Relaxed structures from a DFT study of Pt at the coincidence interface of Mo(001) with TiN(001)

They can include metastable forms and reference structures, such as a clean host or a free molecule. Learned potentials proposed many of the starting structures, and made any amorphous part.

A periodic cell (Mo73N36PtTi36), relaxed in r2SCAN with the first 26 atoms held:
146
Lattice="6.3013 6.3013 0 -6.3013 6.3013 0 -0.3913 -0.3913 23.6406" pbc="T T T"
Ti 0.128 2.231 19.224
N -2.032 6.373 19.151
Ti 2.118 4.221 19.257
N -4.114 4.291 19.339
Ti 0.077 6.375 19.267
Ti -2.03 8.482 19.267
Ti 2.101 8.51 19.252
Ti 0.106 10.506 19.252
Ti -2.035 4.213 19.351
N 0.045 4.298 19.352
N 4.235 4.281 19.358
N 2.178 6.338 19.358
Ti -4.191 6.37 19.351
Ti 4.269 6.372 19.354
N 0.043 8.448 19.354
N -4.107 8.45 19.352
N 0.029 0.049 19.465
N -2.054 2.132 19.465
Mo -3.588 4.816 21.495
Mo -0.289 4.812 21.5
Mo 2.977 5.08 21.509
Mo -3.592 8.115 21.5
Mo -0.277 8.128 21.508
Mo -0.518 1.585 21.584
Mo 3.044 7.966 21.555
Mo -0.438 11.449 21.555
Mo 0.067 2.17 0.987
Mo -3.088 5.317 0.974
Mo 0.055 5.32 0.969
Mo 3.193 5.296 0.974
Mo -3.083 8.459 0.971
Mo 0.048 8.452 0.973
Mo 3.189 8.468 0.992
Mo 0.064 11.595 0.992
Mo -1.52 3.742 2.522
Mo 1.634 3.736 2.511
Mo -4.662 6.884 2.523
Mo -1.518 6.885 2.5
Mo 1.623 6.884 2.52
Mo -1.518 10.026 2.519
Mo 1.631 10.034 2.53
Mo 4.781 6.883 2.57
Mo 0.057 2.161 4.108
Mo -3.098 5.305 4.124
Mo 0.052 5.316 4.122
Mo 3.204 5.306 4.121
Mo -3.089 8.455 4.123
Mo 0.056 8.46 4.138
Mo 3.197 8.457 4.135
Mo 0.054 11.601 4.134
Mo -1.527 3.741 5.662
Mo 1.638 3.741 5.652
Mo -4.662 6.877 5.662
Mo -1.522 6.881 5.675
Mo 1.636 6.881 5.684
Mo 4.779 6.881 5.676
Mo -1.522 10.038 5.684
Mo 1.631 10.034 5.696
Mo 0.044 2.147 7.184
Mo -3.102 5.299 7.26
Mo 0.078 5.323 7.277
Mo 3.217 5.315 7.26
Mo -3.079 8.48 7.278
Mo 0.05 8.451 7.274
Mo 3.164 8.457 7.284
Mo 0.055 11.566 7.284
Mo -1.377 3.615 8.742
Mo 1.556 3.656 8.738
Mo -4.79 7.025 8.74
Mo 4.882 6.983 8.746
Mo -1.621 6.786 8.791
Mo 1.726 6.792 8.853
Mo -1.604 10.125 8.856
Mo 1.744 10.146 8.881
Mo 0.106 8.5 10.037
Mo -0.001 2.095 10.534
Mo 2.839 8.437 10.635
Mo 0.036 11.234 10.64
Mo -0.106 5.923 10.743
Mo -2.495 8.298 10.736
Pt 2.195 4.305 11.014
Mo -2.152 4.411 10.995
Mo 4.108 6.207 10.967
Mo -3.996 6.255 10.997
Ti 0.062 8.469 12.626
N 0.058 2.162 12.872
N 0.061 6.355 12.879
N -2.052 8.466 12.876
N 2.181 8.457 12.855
N 0.052 10.585 12.855
Ti 0.045 0.118 12.961
Ti -1.987 2.15 12.959
Ti 2.111 2.193 12.973
Ti -4.202 4.201 13.001
Ti 0.087 4.214 12.974
N -2.045 4.253 13.022
N -4.153 6.361 13.023
Ti -1.996 6.409 13.001
Ti 2.114 6.375 12.993
N 4.247 6.351 13.021
Ti -2.033 10.519 12.993
N 2.165 4.269 13.136
Ti -2.044 4.252 15.047
Ti -4.153 6.36 15.047
Ti 0.061 6.384 15.038
Ti -2.021 8.467 15.038
N 0.062 8.467 15.023
N -2.051 2.158 15.083
Ti 0.059 2.163 15.108
N -4.143 4.263 15.065
N 0.053 4.271 15.074
Ti 2.159 4.263 15.132
N 4.265 4.264 15.067
N -6.247 6.355 15.084
N -2.044 6.362 15.053
N 2.16 6.369 15.067
Ti 4.258 6.362 15.064
N -4.134 8.459 15.074
Ti 2.142 8.467 15.067
Ti 0.06 10.547 15.066
Ti 0.039 0.057 17.247
Ti -2.047 2.141 17.248
N 0.056 2.161 17.189
N -2.045 4.249 17.206
Ti -4.125 4.281 17.178
Ti 0.032 4.284 17.2
N 2.16 4.263 17.2
Ti 4.266 4.293 17.212
N -4.156 6.361 17.206
Ti -2.051 6.354 17.192
N 0.065 6.367 17.182
Ti 2.188 6.37 17.212
N 4.264 6.368 17.227
Ti -4.122 8.437 17.2
N -2.038 8.471 17.181
Ti 0.047 8.451 17.199
N 2.159 8.465 17.182
N 0.059 10.563 17.182
Mo -1.912 6.493 22.943
Mo 1.241 3.345 22.987
Mo -1.91 3.367 23.024
Mo -5.038 6.496 23.024
Mo 1.222 6.497 22.985
Mo -1.907 9.627 22.985
Mo 1.232 9.637 22.998
Mo 4.383 6.486 23.174

A periodic cell (Mo73N36PtTi36), relaxed in r2SCAN with the first 26 atoms held:
146
Lattice="6.3013 6.3013 0 -6.3013 6.3013 0 -0.3913 -0.3913 23.6406" pbc="T T T"
Ti 0.128 2.231 19.224
N -2.032 6.373 19.151
Ti 2.118 4.221 19.257
N -4.114 4.291 19.339
Ti 0.077 6.375 19.267
Ti -2.03 8.482 19.267
Ti 2.101 8.51 19.252
Ti 0.106 10.506 19.252
Ti -2.035 4.213 19.351
N 0.045 4.298 19.352
N 4.235 4.281 19.358
N 2.178 6.338 19.358
Ti -4.191 6.37 19.351
Ti 4.269 6.372 19.354
N 0.043 8.448 19.354
N -4.107 8.45 19.352
N 0.029 0.049 19.465
N -2.054 2.132 19.465
Mo -3.588 4.816 21.495
Mo -0.289 4.812 21.5
Mo 2.977 5.08 21.509
Mo -3.592 8.115 21.5
Mo -0.277 8.128 21.508
Mo -0.518 1.585 21.584
Mo 3.044 7.966 21.555
Mo -0.438 11.449 21.555
Mo 0.066 2.172 0.987
Mo -3.089 5.318 0.973
Mo 0.054 5.323 0.969
Mo 3.193 5.297 0.975
Mo -3.083 8.459 0.97
Mo 0.046 8.454 0.972
Mo 3.189 8.469 0.991
Mo 0.064 11.596 0.991
Mo -1.521 3.744 2.523
Mo 1.632 3.736 2.515
Mo -4.662 6.883 2.518
Mo -1.517 6.888 2.502
Mo 1.624 6.883 2.522
Mo -1.522 10.03 2.518
Mo 1.628 10.033 2.529
Mo 4.78 6.884 2.57
Mo 0.057 2.161 4.108
Mo -3.096 5.311 4.12
Mo 0.052 5.32 4.125
Mo 3.2 5.312 4.124
Mo -3.09 8.464 4.124
Mo 0.054 8.459 4.137
Mo 3.196 8.464 4.135
Mo 0.053 11.603 4.132
Mo -1.521 3.735 5.66
Mo 1.641 3.743 5.661
Mo -4.666 6.879 5.653
Mo -1.524 6.883 5.68
Mo 1.631 6.885 5.693
Mo 4.771 6.873 5.678
Mo -1.522 10.039 5.679
Mo 1.632 10.038 5.687
Mo 0.043 2.174 7.184
Mo -3.086 5.302 7.263
Mo 3.194 5.319 7.258
Mo 0.052 5.357 7.283
Mo -3.08 8.441 7.278
Mo 0.048 8.465 7.275
Mo 3.162 8.463 7.284
Mo 0.075 11.598 7.278
Mo -1.421 3.64 8.74
Mo 1.508 3.597 8.744
Mo -4.749 6.966 8.735
Mo 4.922 7.009 8.748
Mo -1.621 10.139 8.793
Mo -1.608 6.796 8.856
Mo 1.742 6.774 8.881
Mo 1.724 10.126 8.851
Mo 0.104 8.417 10.038
Mo -0.007 2.214 10.529
Mo 0.036 5.693 10.644
Mo 2.831 8.486 10.64
Mo -2.492 8.636 10.743
Mo -0.108 11.007 10.744
Mo -2.198 4.412 10.962
Mo 2.307 4.37 10.999
Mo 4.151 6.209 11.004
Pt -4.1 6.324 11.009
Ti 0.064 8.462 12.629
N 0.054 6.34 12.841
N 0.057 2.154 12.871
N -2.05 8.461 12.879
N 2.181 8.465 12.856
N 0.058 10.572 12.893
Ti 0.083 0.106 12.967
Ti 2.109 2.136 12.975
Ti -1.987 2.171 12.96
Ti 0.048 4.2 12.966
Ti -4.192 4.25 12.994
N -2.056 4.274 13.009
N 2.148 4.264 13.031
Ti -2.031 6.409 12.984
Ti 2.1 6.422 13
N 4.257 6.372 13.036
Ti -1.998 10.519 13.011
N -4.141 6.357 13.128
Ti -2.047 4.261 15.044
N -2.038 6.362 15.038
Ti 0.062 6.379 15.042
Ti -2.022 8.465 15.038
N 0.063 8.461 15.024
N 0.053 0.053 15.088
N -2.051 2.164 15.083
Ti 0.059 2.16 15.107
N -4.142 4.257 15.066
N 0.053 4.27 15.071
Ti 2.152 4.26 15.067
N 4.26 4.264 15.082
Ti -4.147 6.36 15.115
N 2.159 6.364 15.066
Ti 4.26 6.369 15.068
N -4.135 8.465 15.074
Ti 2.141 8.463 15.068
Ti 0.058 10.543 15.062
Ti -2.047 2.144 17.247
N 0.055 2.161 17.188
N -2.043 4.249 17.207
Ti -4.122 4.273 17.195
Ti 0.037 4.281 17.197
N 2.158 4.263 17.184
Ti 4.258 4.291 17.214
N -4.154 6.36 17.22
Ti -2.044 6.353 17.193
N 0.065 6.365 17.18
Ti 2.185 6.363 17.197
N 4.262 6.367 17.225
Ti -4.123 8.448 17.199
Ti 0.047 8.449 17.201
N -2.038 8.471 17.181
N 2.159 8.462 17.181
N 0.058 10.561 17.184
Ti 0.034 0.057 17.252
Mo -1.914 6.492 22.944
Mo 1.242 3.345 22.988
Mo -1.91 3.367 23.025
Mo -5.038 6.496 23.024
Mo 1.222 6.498 22.986
Mo -1.907 9.627 22.986
Mo 1.232 9.637 22.996
Mo 4.382 6.487 23.174

A periodic cell (Mo73N36PtTi36), relaxed in r2SCAN with the first 26 atoms held:
146
Lattice="6.3013 6.3013 0 -6.3013 6.3013 0 -0.3913 -0.3913 23.6406" pbc="T T T"
Ti 0.128 2.231 19.224
N -2.032 6.373 19.151
Ti 2.118 4.221 19.257
N -4.114 4.291 19.339
Ti 0.077 6.375 19.267
Ti -2.03 8.482 19.267
Ti 2.101 8.51 19.252
Ti 0.106 10.506 19.252
Ti -2.035 4.213 19.351
N 0.045 4.298 19.352
N 4.235 4.281 19.358
N 2.178 6.338 19.358
Ti -4.191 6.37 19.351
Ti 4.269 6.372 19.354
N 0.043 8.448 19.354
N -4.107 8.45 19.352
N 0.029 0.049 19.465
N -2.054 2.132 19.465
Mo -3.588 4.816 21.495
Mo -0.289 4.812 21.5
Mo 2.977 5.08 21.509
Mo -3.592 8.115 21.5
Mo -0.277 8.128 21.508
Mo -0.518 1.585 21.584
Mo 3.044 7.966 21.555
Mo -0.438 11.449 21.555
Mo 0.068 2.171 0.984
Mo -3.088 5.318 0.978
Mo 0.055 5.321 0.972
Mo 3.194 5.297 0.978
Mo -3.082 8.459 0.974
Mo 0.048 8.452 0.973
Mo 3.191 8.469 0.995
Mo 0.064 11.595 0.994
Mo -1.521 3.745 2.526
Mo 1.635 3.738 2.517
Mo -4.662 6.882 2.526
Mo -1.518 6.886 2.51
Mo 1.623 6.884 2.528
Mo -1.52 10.028 2.528
Mo 1.63 10.034 2.537
Mo 4.779 6.882 2.574
Mo 0.057 2.162 4.096
Mo -3.094 5.31 4.134
Mo 0.056 5.322 4.126
Mo 3.205 5.308 4.134
Mo -3.084 8.46 4.127
Mo 0.055 8.46 4.14
Mo 3.195 8.461 4.135
Mo 0.057 11.6 4.135
Mo -1.531 3.746 5.666
Mo 1.643 3.747 5.663
Mo -4.66 6.872 5.664
Mo -1.523 6.882 5.699
Mo 1.636 6.881 5.701
Mo 4.767 6.87 5.681
Mo -1.523 10.04 5.702
Mo 1.633 10.038 5.704
Mo 0.057 2.16 7.125
Mo -3.093 5.311 7.294
Mo 0.057 5.334 7.289
Mo 3.207 5.308 7.289
Mo -3.071 8.462 7.288
Mo 0.054 8.458 7.257
Mo 3.184 8.46 7.288
Mo 0.056 11.588 7.29
Mo -1.346 3.563 8.744
Mo 1.461 3.565 8.741
Mo -4.842 7.056 8.74
Mo 4.954 7.057 8.746
Mo -1.619 6.787 8.871
Mo 1.733 6.782 8.866
Mo -1.622 10.135 8.868
Mo 1.735 10.137 8.863
Mo 0.061 8.464 9.988
Mo 0.062 5.712 10.636
Mo -2.706 8.465 10.626
Mo 2.806 8.459 10.636
Mo 0.057 11.211 10.636
Pt 0.071 2.169 10.797
Mo -2.196 4.405 10.978
Mo 2.306 4.415 10.981
Mo -4.002 6.207 10.978
Mo 4.111 6.213 10.987
Ti 0.06 8.464 12.546
N 0.058 6.355 12.828
N -2.051 8.462 12.824
N 2.166 8.46 12.842
N 0.056 10.57 12.843
Ti 0.057 0.111 12.985
Ti -1.992 2.16 12.985
N 0.055 2.157 12.98
Ti 2.107 2.162 12.99
Ti -4.203 4.201 13.008
Ti 0.059 4.208 12.989
N -2.042 4.26 13.002
N 2.159 4.262 13.01
N -4.144 6.362 13.002
Ti -1.983 6.422 12.993
Ti 2.101 6.42 13.009
N 4.259 6.362 13.015
Ti -1.985 10.505 13.007
Ti -2.039 4.256 15.045
Ti -4.148 6.364 15.046
N -2.045 6.36 15.036
Ti 0.059 6.387 15.04
Ti -2.017 8.465 15.04
N 0.06 8.464 15.036
N -2.054 2.16 15.088
N -4.141 4.264 15.066
N 0.056 4.273 15.075
Ti 2.154 4.256 15.064
N 4.259 4.265 15.067
N -6.243 6.351 15.089
N 2.162 6.362 15.067
Ti 4.265 6.366 15.065
N -4.131 8.46 15.075
Ti 2.135 8.464 15.064
Ti 0.058 10.539 15.064
Ti 0.056 2.16 15.16
Ti 0.041 0.053 17.244
Ti -2.051 2.144 17.244
N 0.057 2.161 17.2
Ti -4.126 4.279 17.175
N -2.045 4.25 17.207
Ti 0.038 4.287 17.195
N 2.159 4.263 17.185
Ti 4.26 4.287 17.194
N -4.154 6.36 17.208
Ti -2.049 6.356 17.182
N 0.066 6.366 17.18
Ti 2.183 6.364 17.194
N 4.261 6.366 17.227
Ti -4.118 8.442 17.194
Ti 0.045 8.45 17.202
N -2.038 8.471 17.18
N 2.158 8.464 17.183
N 0.059 10.562 17.183
Mo -1.914 6.492 22.947
Mo 1.24 3.344 22.989
Mo -1.91 3.367 23.027
Mo -5.038 6.496 23.026
Mo 1.222 6.497 22.99
Mo -1.908 9.629 22.989
Mo 1.232 9.637 23
Mo 4.383 6.488 23.177

A slab (Mo73N36PtTi36), relaxed in r2SCAN with the first 26 atoms held:
146
Lattice="6.3013 6.3013 0 -6.3013 6.3013 0 0 0 35.49" pbc="T T F"
Ti 0.128 2.231 12.841
N -2.032 6.373 12.768
Ti 2.118 4.221 12.874
Ti 0.077 6.375 12.884
Ti -2.03 8.482 12.884
Ti 2.101 8.51 12.869
Ti 0.106 10.506 12.869
Ti -2.035 4.213 12.968
N -4.114 4.291 12.956
N 0.045 4.298 12.969
N 4.235 4.281 12.975
N 2.178 6.338 12.975
Ti -4.191 6.37 12.968
Ti 4.269 6.372 12.971
N 0.043 8.448 12.971
N -4.107 8.45 12.969
N 0.029 0.049 13.082
N -2.054 2.132 13.082
Mo -3.588 4.816 15.112
Mo -0.289 4.812 15.117
Mo 2.977 5.08 15.126
Mo -3.592 8.115 15.117
Mo -0.277 8.128 15.126
Mo -0.518 1.585 15.201
Mo 3.044 7.966 15.172
Mo -0.438 11.449 15.172
N 0.052 2.156 6.526
N -2.043 4.259 6.495
N 2.16 4.264 6.509
N -4.146 6.362 6.495
N 0.057 6.362 6.498
N 4.258 6.362 6.512
N -2.044 8.463 6.498
N 2.162 8.458 6.517
N 0.053 10.567 6.517
Ti 0.056 0.059 6.684
Ti -2.045 2.161 6.684
Ti 2.158 2.158 6.675
Ti -4.143 4.263 6.677
Ti 0.055 4.262 6.675
Ti 4.256 4.261 6.678
Ti -2.044 6.361 6.652
Ti 2.158 6.36 6.679
Ti 0.056 8.46 6.673
N -2.045 6.361 8.646
N 0.056 0.06 8.691
N -2.043 2.16 8.69
Ti 0.06 2.164 8.717
N 2.158 2.157 8.674
N -4.142 4.264 8.68
Ti -2.045 4.257 8.668
N 0.053 4.262 8.674
Ti 2.15 4.254 8.69
N 4.259 4.261 8.678
Ti -4.149 6.361 8.668
Ti 0.061 6.362 8.676
N 2.157 6.363 8.679
Ti 4.259 6.363 8.692
Ti -2.043 8.465 8.676
N 0.055 8.46 8.669
Ti 2.152 8.468 8.702
Ti 0.062 10.557 8.701
Ti 0.04 0.058 10.831
Ti -2.046 2.143 10.833
N 0.057 2.162 10.809
N -2.043 4.249 10.831
Ti -4.121 4.285 10.79
Ti 0.038 4.279 10.782
N 2.156 4.259 10.807
Ti 4.254 4.294 10.809
Ti -2.057 6.348 10.799
N -4.156 6.362 10.831
N 0.064 6.363 10.81
Ti 2.19 6.358 10.807
Ti -4.126 8.443 10.782
N -2.042 8.47 10.81
Ti 0.047 8.452 10.769
N 2.159 8.463 10.813
N 0.058 10.563 10.813
N 4.263 6.367 10.853
Mo 1.242 3.347 16.613
Mo -1.912 6.491 16.563
Mo 1.224 6.5 16.613
Mo -1.906 9.628 16.609
Mo 1.231 9.637 16.622
Mo -1.909 3.366 16.652
Mo -5.039 6.496 16.651
Mo 4.384 6.487 16.806
Mo -3.481 4.925 18.235
Mo -0.337 4.93 18.229
Mo 2.801 4.906 18.233
Mo -3.474 8.068 18.231
Mo -0.343 8.061 18.232
Mo 2.796 8.078 18.246
Mo -0.327 11.202 18.25
Mo -0.325 1.778 18.256
Mo 1.238 3.343 19.791
Mo -1.912 3.352 19.802
Mo -5.055 6.493 19.798
Mo -1.911 6.497 19.767
Mo 1.231 6.49 19.797
Mo -1.915 9.636 19.786
Mo 1.237 9.644 19.805
Mo 4.39 6.493 19.854
Mo -0.34 1.77 21.389
Mo -3.486 4.919 21.382
Mo -0.339 4.922 21.378
Mo 2.812 4.915 21.385
Mo -3.485 8.068 21.383
Mo -0.34 8.068 21.393
Mo 2.812 8.069 21.379
Mo -0.337 11.216 21.389
Mo 1.238 3.345 22.945
Mo -5.065 6.492 22.945
Mo -1.91 6.497 22.944
Mo -1.911 9.641 22.95
Mo -1.917 3.342 22.956
Mo 1.235 6.498 22.981
Mo 4.385 6.493 22.973
Mo 1.234 9.64 22.982
Mo -0.363 1.769 24.528
Mo -3.482 4.906 24.513
Mo -0.349 4.931 24.53
Mo 2.816 4.929 24.512
Mo -3.462 8.068 24.538
Mo 2.81 8.07 24.503
Mo -0.348 11.207 24.531
Mo -0.326 8.068 24.553
Mo 1.233 3.34 26.066
Mo -1.941 6.446 26.102
Mo -5.069 6.495 26.065
Mo -1.941 9.689 26.103
Mo -1.921 3.329 26.154
Mo 1.284 6.463 26.151
Mo 4.38 6.509 26.157
Mo 1.285 9.673 26.152
Pt -0.382 8.069 27.511
Mo 2.784 8.07 27.507
Mo -0.243 1.772 27.635
Mo 2.771 4.833 27.582
Mo -0.293 4.907 27.597
Mo -3.523 4.994 27.582
Mo -0.288 11.243 27.598
Mo -3.513 8.067 27.674
Mo 1.267 3.364 28.949
Mo -5.028 6.474 28.947

A slab (Mo73N36PtTi36), relaxed in r2SCAN with the first 26 atoms held:
146
Lattice="6.3013 6.3013 0 -6.3013 6.3013 0 0 0 35.49" pbc="T T F"
Ti 0.128 2.231 12.841
N -2.032 6.373 12.768
Ti 2.118 4.221 12.874
Ti 0.077 6.375 12.884
Ti -2.03 8.482 12.884
Ti 2.101 8.51 12.869
Ti 0.106 10.506 12.869
Ti -2.035 4.213 12.968
N -4.114 4.291 12.956
N 0.045 4.298 12.969
N 4.235 4.281 12.975
N 2.178 6.338 12.975
Ti -4.191 6.37 12.968
Ti 4.269 6.372 12.971
N 0.043 8.448 12.971
N -4.107 8.45 12.969
N 0.029 0.049 13.082
N -2.054 2.132 13.082
Mo -3.588 4.816 15.112
Mo -0.289 4.812 15.117
Mo 2.977 5.08 15.126
Mo -3.592 8.115 15.117
Mo -0.277 8.128 15.126
Mo -0.518 1.585 15.201
Mo 3.044 7.966 15.172
Mo -0.438 11.449 15.172
N 0.052 2.156 6.526
N -2.043 4.259 6.495
N 2.16 4.264 6.509
N -4.146 6.362 6.495
N 0.057 6.362 6.499
N 4.258 6.361 6.512
N -2.044 8.463 6.499
N 2.162 8.458 6.517
N 0.053 10.567 6.518
Ti 0.056 0.059 6.685
Ti -2.044 2.161 6.684
Ti 2.158 2.158 6.675
Ti -4.143 4.263 6.677
Ti 0.055 4.262 6.675
Ti 4.256 4.261 6.679
Ti -2.044 6.361 6.653
Ti 2.158 6.36 6.679
Ti 0.056 8.46 6.673
N -2.044 6.361 8.646
N 0.056 0.06 8.691
N -2.043 2.16 8.691
Ti 0.06 2.164 8.718
N -4.142 4.264 8.68
Ti -2.045 4.257 8.668
N 0.053 4.262 8.674
Ti 2.15 4.254 8.69
N 4.259 4.261 8.679
Ti -4.149 6.361 8.669
Ti 0.061 6.362 8.677
N 2.158 6.363 8.679
Ti 4.259 6.363 8.692
N -4.143 8.458 8.674
Ti -2.043 8.465 8.676
N 0.055 8.46 8.669
Ti 2.152 8.468 8.702
Ti 0.063 10.557 8.701
Ti 0.039 0.058 10.83
Ti -2.046 2.143 10.833
N 0.057 2.162 10.809
N -2.043 4.249 10.832
Ti -4.121 4.285 10.791
Ti 0.038 4.279 10.782
N 2.155 4.259 10.807
Ti 4.254 4.294 10.808
Ti -2.057 6.348 10.798
N -4.156 6.362 10.831
N 0.064 6.363 10.81
Ti 2.19 6.358 10.807
Ti -4.126 8.443 10.782
N -2.042 8.47 10.811
Ti 0.046 8.452 10.77
N 2.159 8.463 10.813
N 0.058 10.563 10.813
N 4.263 6.367 10.853
Mo 1.242 3.346 16.612
Mo -1.914 6.492 16.562
Mo 1.224 6.498 16.612
Mo -1.906 9.628 16.611
Mo 1.232 9.638 16.625
Mo -1.909 3.366 16.652
Mo -5.04 6.496 16.652
Mo 4.384 6.487 16.805
Mo -3.48 4.925 18.234
Mo -0.337 4.93 18.23
Mo 2.803 4.906 18.234
Mo -3.476 8.068 18.23
Mo -0.343 8.062 18.228
Mo 2.797 8.079 18.247
Mo -0.325 11.202 18.249
Mo -0.323 1.779 18.258
Mo 1.241 3.344 19.792
Mo -1.91 3.351 19.801
Mo -5.053 6.493 19.806
Mo -1.91 6.494 19.77
Mo 1.233 6.491 19.793
Mo -1.914 9.636 19.787
Mo 1.239 9.644 19.809
Mo 4.391 6.493 19.854
Mo -0.335 1.771 21.393
Mo -3.486 4.919 21.381
Mo -0.334 4.922 21.381
Mo 2.813 4.919 21.386
Mo -3.483 8.07 21.383
Mo -0.338 8.067 21.376
Mo 2.815 8.07 21.384
Mo -0.333 11.218 21.389
Mo -1.911 3.343 22.949
Mo 1.241 3.345 22.936
Mo -1.911 6.494 22.945
Mo -1.909 9.646 22.945
Mo -5.062 6.491 22.97
Mo 1.241 6.499 22.966
Mo 4.39 6.494 22.972
Mo 1.24 9.643 22.979
Mo -0.342 1.764 24.538
Mo -3.493 4.908 24.523
Mo -0.338 4.938 24.527
Mo 2.818 4.935 24.526
Mo -3.476 8.063 24.538
Mo -0.327 8.072 24.523
Mo 2.805 8.075 24.52
Mo -0.326 11.209 24.525
Mo -1.922 3.343 26.102
Mo 1.241 3.345 26.069
Mo -5.059 6.476 26.134
Mo -1.919 6.474 26.126
Mo 4.397 6.475 26.136
Mo -1.896 9.645 26.102
Mo 1.241 6.52 26.161
Mo 1.243 9.677 26.198
Mo 3.028 8.004 27.547
Mo -0.382 1.912 27.624
Mo -3.43 4.876 27.569
Mo -0.255 4.882 27.6
Mo 2.731 4.86 27.6
Mo -0.564 7.987 27.555
Mo -3.424 8.206 27.625
Mo -0.389 11.186 27.567
Pt -5.055 6.511 28.853
Mo 1.238 3.308 28.971

A slab (Mo74N36PtTi36), relaxed in r2SCAN with the first 26 atoms held:
147
Lattice="6.3013 6.3013 0 -6.3013 6.3013 0 0 0 35.49" pbc="T T F"
Ti 0.128 2.231 12.841
N -2.032 6.373 12.768
Ti 2.118 4.221 12.874
Ti 0.077 6.375 12.884
Ti -2.03 8.482 12.884
Ti 2.101 8.51 12.869
Ti 0.106 10.506 12.869
Ti -2.035 4.213 12.968
N -4.114 4.291 12.956
N 0.045 4.298 12.969
N 4.235 4.281 12.975
N 2.178 6.338 12.975
Ti -4.191 6.37 12.968
Ti 4.269 6.372 12.971
N 0.043 8.448 12.971
N -4.107 8.45 12.969
N 0.029 0.049 13.082
N -2.054 2.132 13.082
Mo -3.588 4.816 15.112
Mo -0.289 4.812 15.117
Mo 2.977 5.08 15.126
Mo -3.592 8.115 15.117
Mo -0.277 8.128 15.126
Mo -0.518 1.585 15.201
Mo 3.044 7.966 15.172
Mo -0.438 11.449 15.172
N 0.052 2.156 6.527
N -2.043 4.259 6.495
N 2.16 4.264 6.509
N -4.146 6.362 6.495
N 0.057 6.361 6.499
N 4.257 6.362 6.512
N -2.044 8.463 6.498
N 2.162 8.458 6.517
N 0.053 10.567 6.518
Ti 0.056 0.06 6.685
Ti -2.045 2.161 6.684
Ti 2.157 2.159 6.675
Ti -4.143 4.262 6.677
Ti 0.054 4.263 6.675
Ti 4.256 4.261 6.679
Ti -2.045 6.361 6.653
Ti 2.158 6.36 6.679
Ti 0.056 8.46 6.673
N -2.045 6.361 8.646
N 0.056 0.06 8.691
N -2.044 2.16 8.691
Ti 0.06 2.164 8.718
N 2.158 2.157 8.674
N -4.142 4.264 8.68
Ti -2.045 4.257 8.668
N 0.053 4.262 8.674
Ti 2.15 4.254 8.69
N 4.258 4.261 8.679
Ti -4.149 6.361 8.669
Ti 0.061 6.362 8.676
N 2.158 6.362 8.679
Ti 4.259 6.363 8.691
Ti -2.043 8.465 8.676
N 0.055 8.46 8.669
Ti 2.152 8.468 8.702
Ti 0.063 10.557 8.701
Ti 0.039 0.058 10.831
Ti -2.046 2.143 10.833
N 0.057 2.162 10.809
N -2.043 4.249 10.832
Ti -4.121 4.285 10.79
Ti 0.038 4.279 10.782
N 2.155 4.259 10.808
Ti 4.254 4.294 10.808
Ti -2.057 6.348 10.799
N -4.156 6.362 10.831
N 0.064 6.363 10.81
Ti 2.19 6.358 10.807
Ti -4.126 8.443 10.781
N -2.042 8.47 10.811
Ti 0.046 8.452 10.769
N 2.158 8.463 10.813
N 0.058 10.563 10.813
N 4.263 6.367 10.853
Mo 1.241 3.349 16.612
Mo -1.91 3.368 16.648
Mo -1.914 6.493 16.562
Mo 1.223 6.501 16.61
Mo -1.908 9.63 16.607
Mo 1.231 9.639 16.623
Mo -5.041 6.499 16.65
Mo 4.382 6.489 16.805
Mo -3.482 4.928 18.233
Mo -0.339 4.934 18.231
Mo 2.799 4.91 18.236
Mo -3.477 8.072 18.232
Mo -0.345 8.064 18.229
Mo 2.793 8.081 18.249
Mo -0.329 11.205 18.25
Mo -0.327 1.783 18.258
Mo 1.237 3.349 19.792
Mo -1.914 3.358 19.796
Mo -5.057 6.498 19.797
Mo -1.914 6.501 19.768
Mo 1.229 6.496 19.795
Mo -1.917 9.643 19.781
Mo 1.235 9.648 19.805
Mo 4.387 6.499 19.853
Mo -0.339 1.774 21.395
Mo -3.489 4.924 21.38
Mo -0.341 4.925 21.386
Mo 2.81 4.921 21.391
Mo -3.489 8.074 21.386
Mo -0.343 8.072 21.38
Mo 2.81 8.075 21.39
Mo -0.339 11.223 21.388
Mo -1.915 3.348 22.941
Mo 1.234 3.355 22.945
Mo -5.069 6.501 22.942
Mo -1.913 6.499 22.945
Mo -1.918 9.651 22.936
Mo 1.235 6.504 22.975
Mo 4.382 6.499 22.972
Mo 1.234 9.647 22.974
Mo -0.357 1.771 24.532
Mo -3.491 4.915 24.522
Mo -0.35 4.938 24.544
Mo 2.814 4.935 24.543
Mo -3.471 8.07 24.532
Mo -0.337 8.076 24.532
Mo 2.802 8.076 24.533
Mo -0.341 11.214 24.521
Mo -1.935 3.348 26.109
Mo 1.235 3.371 26.082
Mo -5.068 6.492 26.07
Mo -1.909 6.522 26.14
Mo 1.231 6.5 26.142
Mo 4.375 6.521 26.148
Mo -1.899 9.648 26.106
Mo 1.233 9.631 26.17
Mo -0.442 4.816 27.627
Mo 2.899 4.805 27.626
Mo -3.525 4.986 27.582
Mo -0.461 8.147 27.584
Mo 2.91 8.144 27.578
Mo -0.295 11.295 27.583
Mo -0.268 1.776 27.661
Mo -3.559 8.069 27.658
Pt 1.23 6.447 28.825
Mo 1.226 3.433 28.964
Mo -5.063 6.546 28.987
